Relaxed crystal structures

Fe(OH)Br (C2/m), relaxed in r2SCAN+U+rVV10:
{"group": "C2/m", "cell": {"a": 11.762, "b": 3.548, "c": 5.994, "beta": 109.79}, "sites": [["Fe", "4i", 0.238, 0, 0.2734], ["O", "4i", 0.3325, 0, 0.6491], ["H", "4i", 0.42, 0, 0.7001], ["Br", "4i", 0.1069, 0, 0.8191]]}

FeInO3 (R3m), relaxed in r2SCAN+U+rVV10:
{"group": "R3m", "cell": {"a": 3.324, "c": 18.394}, "sites": [["Fe", "3a", 0, 0, 0], ["In", "3a", 0, 0, 0.4992], ["O", "3a", 0, 0, 0.1098], ["O", "3a", 0, 0, 0.8912], ["O", "3a", 0, 0, 0.3349]]}

FeScO3 (R3m), relaxed in r2SCAN+U+rVV10:
{"group": "R3m", "cell": {"a": 3.29, "c": 17.954}, "sites": [["Fe", "3a", 0, 0, 0], ["Sc", "3a", 0, 0, 0.4973], ["O", "3a", 0, 0, 0.1137], ["O", "3a", 0, 0, 0.8905], ["O", "3a", 0, 0, 0.3401]]}

ZnFeInO4 (R3m), relaxed in r2SCAN+U+rVV10:
{"group": "R3m", "cell": {"a": 3.316, "c": 25.964}, "sites": [["In", "3a", 0, 0, 0], ["Fe", "3a", 0, 0, 0.2153], ["Zn", "3a", 0, 0, 0.7827], ["O", "3a", 0, 0, 0.2921], ["O", "3a", 0, 0, 0.1374], ["O", "3a", 0, 0, 0.8812], ["O", "3a", 0, 0, 0.7071]]}

ZnFeScO4 (R3m), relaxed in r2SCAN+U+rVV10:
{"group": "R3m", "cell": {"a": 3.28, "c": 25.682}, "sites": [["Sc", "3a", 0, 0, 0], ["Fe", "3a", 0, 0, 0.2171], ["Zn", "3a", 0, 0, 0.7817], ["O", "3a", 0, 0, 0.2948], ["O", "3a", 0, 0, 0.1383], ["O", "3a", 0, 0, 0.8838], ["O", "3a", 0, 0, 0.7056]]}

ZnFeInO4 (P3m1), relaxed in r2SCAN+U+rVV10:
{"group": "P3m1", "cell": {"a": 3.298, "c": 8.733}, "sites": [["In", "1a", 0, 0, 0], ["O", "1b", "1/3", "2/3", 0.1237], ["Zn", "1b", "1/3", "2/3", 0.347], ["O", "1c", "2/3", "1/3", 0.4156], ["Fe", "1c", "2/3", "1/3", 0.6479], ["O", "1a", 0, 0, 0.6487], ["O", "1c", "2/3", "1/3", 0.8787]]}

ZnFeInO4 (Imma), relaxed in r2SCAN+U+rVV10:
{"group": "Imma", "cell": {"a": 6.204, "b": 6.044, "c": 8.688}, "sites": [["Zn", "4e", 0, 0.25, 0.1254], ["Fe", "4b", 0, 0, 0.5], ["In", "4d", 0.25, 0.25, 0.75], ["O", "8h", 0, 0.9932, 0.2661], ["O", "8i", 0.2735, 0.25, 0.9991]]}

ZnFeInO4 (P2/m), relaxed in r2SCAN+U+rVV10:
{"group": "P2/m", "cell": {"a": 5.743, "b": 3.321, "c": 8.861, "beta": 102.85}, "sites": [["In", "1a", 0, 0, 0], ["In", "1e", 0.5, 0.5, 0], ["Fe", "2m", 0.7851, 0, 0.3574], ["Zn", "2n", 0.2821, 0.5, 0.3455], ["O", "2m", 0.7089, 0, 0.1283], ["O", "2n", 0.2087, 0.5, 0.117], ["O", "2m", 0.1271, 0, 0.3913], ["O", "2n", 0.6334, 0.5, 0.3787]]}
